Relaxed surfaces of Ni8Cu3Ga4Sn2Ge2 (Pm)

Miller indices refer to the conventional cell with roughly a = 7.7 Å, b = 5.0 Å, c = 7.8 Å, beta = 119.2°. A slab's termination, or an adsorbate's site, needn't be the most stable one. Unless it was free, the lattice is the bulk crystal's, which may come from another functional.

A (001) slab (6 Cu, 8 Ga, 4 Ge, 16 Ni and 4 Sn atoms), relaxed in r2SCAN with the first 20 atoms held:
38
Lattice="5.0208 0 0 0 7.6648 0 0 0 27.7959" pbc="T T F"
Ga 0 5.223 6.053
Sn 2.51 3.74 6.561
Sn 2.51 0.079 6.703
Ni 0 7.58 6.863
Ni 1.226 1.867 8.027
Ni 3.795 1.867 8.027
Ni 1.287 5.743 8.021
Ni 3.733 5.743 8.021
Ga 0 3.867 8.817
Ni 2.51 3.814 9.166
Ga 0 7.461 9.175
Ga 2.51 1.644 10.143
Ge 2.51 5.982 10.075
Cu 0 1.95 10.292
Cu 1.241 3.946 11.307
Cu 3.78 3.946 11.307
Ni 1.233 7.574 11.273
Ni 3.788 7.574 11.273
Ge 0 6.008 12.615
Ga 0 1.617 12.681
Sn 2.51 7.662 13.442
Ni 0 3.864 13.499
Sn 2.51 3.904 13.657
Ni 1.258 1.958 14.782
Ni 3.763 1.958 14.782
Ni 1.226 5.794 14.839
Ni 3.794 5.794 14.839
Ga 0 0.101 15.629
Ni 2.51 0.055 15.922
Ga 0 3.768 15.858
Ge 2.51 2.133 16.947
Ga 2.51 5.668 17.122
Cu 0 5.825 17.223
Ni 1.238 3.798 17.881
Ni 3.782 3.798 17.881
Cu 1.235 0.148 18.007
Cu 3.786 0.148 18.007
Ge 0 2.079 18.74

A (001) slab (6 Cu, 8 Ga, 4 Ge, 16 Ni and 4 Sn atoms), relaxed in r2SCAN with the first 20 atoms held:
38
Lattice="5.0208 0 0 0 7.6648 0 0 0 27.7959" pbc="T T F"
Ge 0 2.072 6.541
Cu 1.237 0.134 7.261
Cu 3.784 0.134 7.261
Ni 1.237 3.793 7.406
Ni 3.784 3.793 7.406
Cu 0 5.819 8.079
Ga 2.51 5.65 8.193
Ge 2.51 2.128 8.34
Ni 2.51 0.047 9.353
Ga 0 3.772 9.432
Ga 0 0.139 9.575
Ni 1.252 1.946 10.513
Ni 3.769 1.946 10.513
Ni 1.221 5.816 10.501
Ni 3.8 5.816 10.501
Sn 2.51 3.892 11.637
Sn 2.51 0.04 11.835
Ni 0 3.871 11.776
Ga 0 1.617 12.615
Ge 0 6.008 12.681
Cu 1.242 3.949 14.006
Cu 3.779 3.949 14.006
Ni 1.231 7.578 14.003
Ni 3.79 7.578 14.003
Cu 0 1.979 15.003
Ge 2.51 5.949 15.147
Ga 2.51 1.631 15.181
Ni 2.51 3.813 16.136
Ga 0 7.484 16.103
Ga 0 3.874 16.49
Ni 1.291 5.762 17.234
Ni 3.73 5.762 17.234
Ni 1.224 1.876 17.279
Ni 3.796 1.876 17.279
Ni 0 7.586 18.417
Sn 2.51 0.077 18.581
Sn 2.51 3.766 18.733
Ga 0 5.235 19.207

A (001) slab with H added as an adsorbate (12 Cu, 16 Ga, 8 Ge, 1 H, 32 Ni and 8 Sn atoms), relaxed in r2SCAN with the first 40 atoms held:
77
Lattice="5.0208 7.6648 0 -5.0208 7.6648 0 0 0 27.7959" pbc="T T F"
Ge 0 2.072 6.541
Ge 0 9.737 6.541
Cu -3.784 7.799 7.261
Cu -1.237 7.799 7.261
Cu 1.237 7.799 7.261
Cu 3.784 7.799 7.261
Ni -1.237 3.793 7.406
Ni 1.237 3.793 7.406
Ni -1.237 11.457 7.406
Ni 1.237 11.457 7.406
Cu 0 5.819 8.079
Cu 0 13.484 8.079
Ga -2.51 5.65 8.193
Ga 2.51 5.65 8.193
Ge -2.51 9.793 8.34
Ge 2.51 9.793 8.34
Ga 0 3.772 9.432
Ni -2.51 7.712 9.353
Ni 2.51 7.712 9.353
Ga 0 11.437 9.432
Ga 0 0.139 9.575
Ga 0 7.804 9.575
Ni -1.252 1.946 10.513
Ni 1.252 1.946 10.513
Ni -3.8 5.816 10.501
Ni -1.221 5.816 10.501
Ni 1.221 5.816 10.501
Ni 3.8 5.816 10.501
Ni -1.252 9.611 10.513
Ni 1.252 9.611 10.513
Sn -2.51 3.892 11.637
Sn 2.51 3.892 11.637
Ni 0 3.871 11.776
Sn -2.51 7.705 11.835
Sn 2.51 7.705 11.835
Ni 0 11.535 11.776
Ga 0 1.617 12.615
Ga 0 9.282 12.615
Ge 0 6.008 12.681
Ge 0 13.673 12.681
Cu -1.241 3.944 14.007
Cu 1.241 3.944 14.007
Ni -3.788 7.578 14.003
Ni -1.234 7.578 13.995
Ni 1.234 7.578 13.995
Ni 3.788 7.578 14.003
Cu -1.242 11.598 14.001
Cu 1.242 11.598 14.001
Cu 0 1.974 15.005
Cu 0 9.622 15.008
Ge -2.513 5.942 15.138
Ge 2.513 5.942 15.138
Ga -2.508 9.295 15.184
Ga 2.508 9.295 15.184
Ga 0 7.45 16.076
Ni -2.513 11.475 16.141
Ni 2.513 11.475 16.141
Ga 0 15.147 16.101
Ga 0 11.555 16.436
Ga 0 3.874 16.492
Ni -3.734 5.751 17.225
Ni -1.286 5.771 17.231
Ni 1.286 5.771 17.231
Ni 3.734 5.751 17.225
Ni -1.226 1.878 17.286
Ni 1.226 1.878 17.286
Ni -1.243 9.582 17.325
Ni 1.243 9.582 17.325
Ni 0 7.62 18.411
H 0 9.305 18.425
Ni 0 15.25 18.414
Sn -2.53 7.707 18.558
Sn 2.53 7.707 18.558
Sn -2.483 3.796 18.752
Sn 2.483 3.796 18.752
Ga 0 5.265 19.212
Ga 0 12.904 19.208

A (001) slab with H added as an adsorbate (12 Cu, 16 Ga, 8 Ge, 1 H, 32 Ni and 8 Sn atoms), relaxed in r2SCAN with the first 40 atoms held:
77
Lattice="5.0208 7.6648 0 -5.0208 7.6648 0 0 0 27.7959" pbc="T T F"
Ga 0 5.223 6.053
Ga 0 12.888 6.053
Sn -2.51 11.405 6.561
Sn 2.51 11.405 6.561
Sn -2.51 7.743 6.703
Sn 2.51 7.743 6.703
Ni 0 7.58 6.863
Ni 0 15.245 6.863
Ni -3.733 5.743 8.021
Ni -1.287 5.743 8.021
Ni 1.287 5.743 8.021
Ni 3.733 5.743 8.021
Ni -3.795 9.532 8.027
Ni -1.226 9.532 8.027
Ni 1.226 9.532 8.027
Ni 3.795 9.532 8.027
Ga 0 3.867 8.817
Ga 0 11.532 8.817
Ga 0 7.461 9.175
Ni -2.51 11.479 9.166
Ni 2.51 11.479 9.166
Ga 0 15.126 9.175
Ge -2.51 5.982 10.075
Ge 2.51 5.982 10.075
Ga -2.51 9.308 10.143
Ga 2.51 9.308 10.143
Cu 0 1.95 10.292
Cu 0 9.615 10.292
Cu -1.241 3.946 11.307
Cu 1.241 3.946 11.307
Ni -3.788 7.574 11.273
Ni -1.233 7.574 11.273
Ni 1.233 7.574 11.273
Ni 3.788 7.574 11.273
Cu -1.241 11.611 11.307
Cu 1.241 11.611 11.307
Ge 0 6.008 12.615
Ge 0 13.673 12.615
Ga 0 1.617 12.681
Ga 0 9.282 12.681
Sn -2.508 7.656 13.442
Sn 2.508 7.656 13.442
Ni 0 3.865 13.491
Ni 0 11.528 13.496
Sn -2.509 3.899 13.66
Sn 2.509 3.899 13.66
Ni -1.259 1.952 14.778
Ni 1.259 1.952 14.778
Ni -1.263 9.613 14.78
Ni 1.263 9.613 14.78
Ni -1.226 13.453 14.829
Ni 1.226 13.453 14.829
Ni -1.226 5.784 14.856
Ni 1.226 5.784 14.856
Ga 0 0.091 15.614
Ga 0 7.763 15.62
Ga 0 3.757 15.852
Ni -2.518 7.718 15.928
Ni 2.518 7.718 15.928
Ga 0 11.401 15.857
Ge -2.549 9.808 16.944
Ge 2.549 9.808 16.944
Ga -2.525 5.633 17.067
Ga 2.525 5.633 17.067
Cu 0 5.868 17.212
Cu 0 13.445 17.196
Ni -1.218 3.821 17.941
Ni 1.218 3.821 17.941
Ni -1.245 11.44 17.892
Ni 1.245 11.44 17.892
Cu -3.778 7.734 18
Cu 3.778 7.734 18
Cu -1.239 7.873 17.986
Cu 1.239 7.873 17.986
H 0 4.802 18.568
Ge 0 1.992 18.653
Ge 0 9.758 18.8

A (001) slab with H added as an adsorbate (12 Cu, 16 Ga, 8 Ge, 1 H, 32 Ni and 8 Sn atoms), relaxed in r2SCAN with the first 40 atoms held:
77
Lattice="5.0208 7.6648 0 -5.0208 7.6648 0 0 0 27.7959" pbc="T T F"
Ge 0 2.072 6.541
Ge 0 9.737 6.541
Cu -3.784 7.799 7.261
Cu -1.237 7.799 7.261
Cu 1.237 7.799 7.261
Cu 3.784 7.799 7.261
Ni -1.237 3.793 7.406
Ni 1.237 3.793 7.406
Ni -1.237 11.457 7.406
Ni 1.237 11.457 7.406
Cu 0 5.819 8.079
Cu 0 13.484 8.079
Ga -2.51 5.65 8.193
Ga 2.51 5.65 8.193
Ge -2.51 9.793 8.34
Ge 2.51 9.793 8.34
Ga 0 3.772 9.432
Ni -2.51 7.712 9.353
Ni 2.51 7.712 9.353
Ga 0 11.437 9.432
Ga 0 0.139 9.575
Ga 0 7.804 9.575
Ni -1.252 1.946 10.513
Ni 1.252 1.946 10.513
Ni -3.8 5.816 10.501
Ni -1.221 5.816 10.501
Ni 1.221 5.816 10.501
Ni 3.8 5.816 10.501
Ni -1.252 9.611 10.513
Ni 1.252 9.611 10.513
Sn -2.51 3.892 11.637
Sn 2.51 3.892 11.637
Ni 0 3.871 11.776
Sn -2.51 7.705 11.835
Sn 2.51 7.705 11.835
Ni 0 11.535 11.776
Ga 0 1.617 12.615
Ga 0 9.282 12.615
Ge 0 6.008 12.681
Ge 0 13.673 12.681
Cu -1.242 3.949 14.003
Cu 1.242 3.949 14.003
Ni -3.79 7.58 13.993
Ni -1.225 7.582 14.02
Ni 1.225 7.582 14.02
Ni 3.79 7.58 13.993
Cu -1.241 11.617 14.001
Cu 1.241 11.617 14.001
Cu 0 1.972 14.999
Cu 0 9.652 14.999
Ge -2.522 5.952 15.137
Ge 2.522 5.952 15.137
Ga -2.513 9.3 15.168
Ga 2.513 9.3 15.168
Ni -2.501 11.473 16.13
Ni 2.501 11.473 16.13
Ga 0 15.142 16.09
Ga 0 7.542 16.179
Ga 0 3.883 16.46
Ga 0 11.558 16.468
Ni -3.725 5.767 17.233
Ni -1.287 5.77 17.177
Ni 1.287 5.77 17.177
Ni 3.725 5.767 17.233
Ni -1.222 1.89 17.267
Ni 1.222 1.89 17.267
Ni -1.227 9.558 17.274
Ni 1.227 9.558 17.274
Ni 0 15.253 18.407
Sn -2.515 7.754 18.535
Sn 2.515 7.754 18.535
Ni 0 7.589 18.572
Sn -2.474 3.801 18.738
Sn 2.474 3.801 18.738
Ga 0 5.236 19.168
Ga 0 12.89 19.193
H 0 6.888 19.989

A (001) slab with CH3 added as an adsorbate (1 C, 12 Cu, 16 Ga, 8 Ge, 3 H, 32 Ni and 8 Sn atoms), relaxed in r2SCAN with the first 40 atoms held:
80
Lattice="5.0208 7.6648 0 -5.0208 7.6648 0 0 0 27.7959" pbc="T T F"
Ge 0 2.072 6.541
Ge 0 9.737 6.541
Cu -3.784 7.799 7.261
Cu -1.237 7.799 7.261
Cu 1.237 7.799 7.261
Cu 3.784 7.799 7.261
Ni -1.237 3.793 7.406
Ni 1.237 3.793 7.406
Ni -1.237 11.457 7.406
Ni 1.237 11.457 7.406
Cu 0 5.819 8.079
Cu 0 13.484 8.079
Ga -2.51 5.65 8.193
Ga 2.51 5.65 8.193
Ge -2.51 9.793 8.34
Ge 2.51 9.793 8.34
Ga 0 3.772 9.432
Ni -2.51 7.712 9.353
Ni 2.51 7.712 9.353
Ga 0 11.437 9.432
Ga 0 0.139 9.575
Ga 0 7.804 9.575
Ni -1.252 1.946 10.513
Ni 1.252 1.946 10.513
Ni -3.8 5.816 10.501
Ni -1.221 5.816 10.501
Ni 1.221 5.816 10.501
Ni 3.8 5.816 10.501
Ni -1.252 9.611 10.513
Ni 1.252 9.611 10.513
Sn -2.51 3.892 11.637
Sn 2.51 3.892 11.637
Ni 0 3.871 11.776
Sn -2.51 7.705 11.835
Sn 2.51 7.705 11.835
Ni 0 11.535 11.776
Ga 0 1.617 12.615
Ga 0 9.282 12.615
Ge 0 6.008 12.681
Ge 0 13.673 12.681
Cu -1.24 3.968 13.995
Cu 1.24 3.968 13.995
Ni -3.783 7.578 14.014
Ni -1.23 7.588 13.99
Ni 1.23 7.588 13.99
Ni 3.783 7.578 14.014
Cu -1.238 11.618 14.002
Cu 1.238 11.618 14.002
Cu 0 2.005 15.007
Cu 0 9.621 15.009
Ge -2.439 5.988 15.22
Ge 2.439 5.988 15.22
Ga -2.509 9.324 15.154
Ga 2.509 9.324 15.154
Ni -2.498 3.836 16.108
Ni 2.498 3.836 16.108
Ga 0 7.398 16.079
Ga 0 15.159 16.096
Ga 0 11.556 16.459
Ga 0 3.871 16.569
Ni -3.738 5.775 17.236
Ni 3.738 5.775 17.236
Ni -1.226 9.558 17.25
Ni 1.226 9.558 17.25
Ni -3.789 9.533 17.263
Ni 3.789 9.533 17.263
Ni -1.271 5.717 17.411
Ni 1.271 5.717 17.411
Ni 0 7.711 18.362
Ni 0 15.277 18.419
Sn -2.508 7.758 18.587
Sn 2.508 7.758 18.587
Sn -2.471 11.415 18.691
Sn 2.471 11.415 18.691
Ga 0 12.951 19.228
Ga 0 5.546 19.455
C 0 5.094 21.363
H 0 4.01 21.48
H -0.888 5.505 21.843
H 0.888 5.505 21.843

A (001) slab with CH3 added as an adsorbate (1 C, 12 Cu, 16 Ga, 8 Ge, 3 H, 32 Ni and 8 Sn atoms), relaxed in r2SCAN with the first 40 atoms held:
80
Lattice="5.0208 7.6648 0 -5.0208 7.6648 0 0 0 27.7959" pbc="T T F"
Ga 0 5.223 6.053
Ga 0 12.888 6.053
Sn -2.51 11.405 6.561
Sn 2.51 11.405 6.561
Sn -2.51 7.743 6.703
Sn 2.51 7.743 6.703
Ni 0 7.58 6.863
Ni 0 15.245 6.863
Ni -3.733 5.743 8.021
Ni -1.287 5.743 8.021
Ni 1.287 5.743 8.021
Ni 3.733 5.743 8.021
Ni -3.795 9.532 8.027
Ni -1.226 9.532 8.027
Ni 1.226 9.532 8.027
Ni 3.795 9.532 8.027
Ga 0 3.867 8.817
Ga 0 11.532 8.817
Ga 0 7.461 9.175
Ni -2.51 11.479 9.166
Ni 2.51 11.479 9.166
Ga 0 15.126 9.175
Ge -2.51 5.982 10.075
Ge 2.51 5.982 10.075
Ga -2.51 9.308 10.143
Ga 2.51 9.308 10.143
Cu 0 1.95 10.292
Cu 0 9.615 10.292
Cu -1.241 3.946 11.307
Cu 1.241 3.946 11.307
Ni -3.788 7.574 11.273
Ni -1.233 7.574 11.273
Ni 1.233 7.574 11.273
Ni 3.788 7.574 11.273
Cu -1.241 11.611 11.307
Cu 1.241 11.611 11.307
Ge 0 6.008 12.615
Ge 0 13.673 12.615
Ga 0 1.617 12.681
Ga 0 9.282 12.681
Sn -2.512 7.665 13.443
Sn 2.512 7.664 13.443
Ni 0 3.866 13.487
Ni 0 11.531 13.496
Sn -2.508 3.895 13.657
Sn 2.509 3.895 13.657
Ni -1.257 1.954 14.798
Ni 1.258 1.955 14.799
Ni -3.792 5.791 14.835
Ni -1.227 5.786 14.84
Ni 1.228 5.786 14.841
Ni 3.793 5.79 14.835
Ni -1.251 9.617 14.782
Ni 1.252 9.617 14.781
Ga 0.001 0.091 15.613
Ga 0.001 7.755 15.624
Ga 0 3.757 15.854
Ni -2.512 7.704 15.926
Ni 2.514 7.705 15.926
Ga 0.002 11.448 15.852
Ge -2.499 9.794 16.934
Ge 2.501 9.796 16.932
Ga -2.508 5.665 17.138
Ga 2.511 5.668 17.139
Cu 0.001 5.807 17.218
Cu 0.001 13.512 17.237
Ni -1.233 3.764 17.881
Ni 1.237 3.768 17.878
Ni -1.239 11.461 17.869
Ni 1.242 11.46 17.872
Cu -1.234 7.805 18.001
Cu 1.236 7.807 18.002
Cu -3.801 7.886 17.99
Cu 3.805 7.893 17.991
Ge -0.001 9.739 18.724
Ge 0.009 2.092 18.973
C 0.015 2.194 20.947
H -0.895 1.733 21.329
H 0.877 1.652 21.334
H 0.06 3.233 21.268
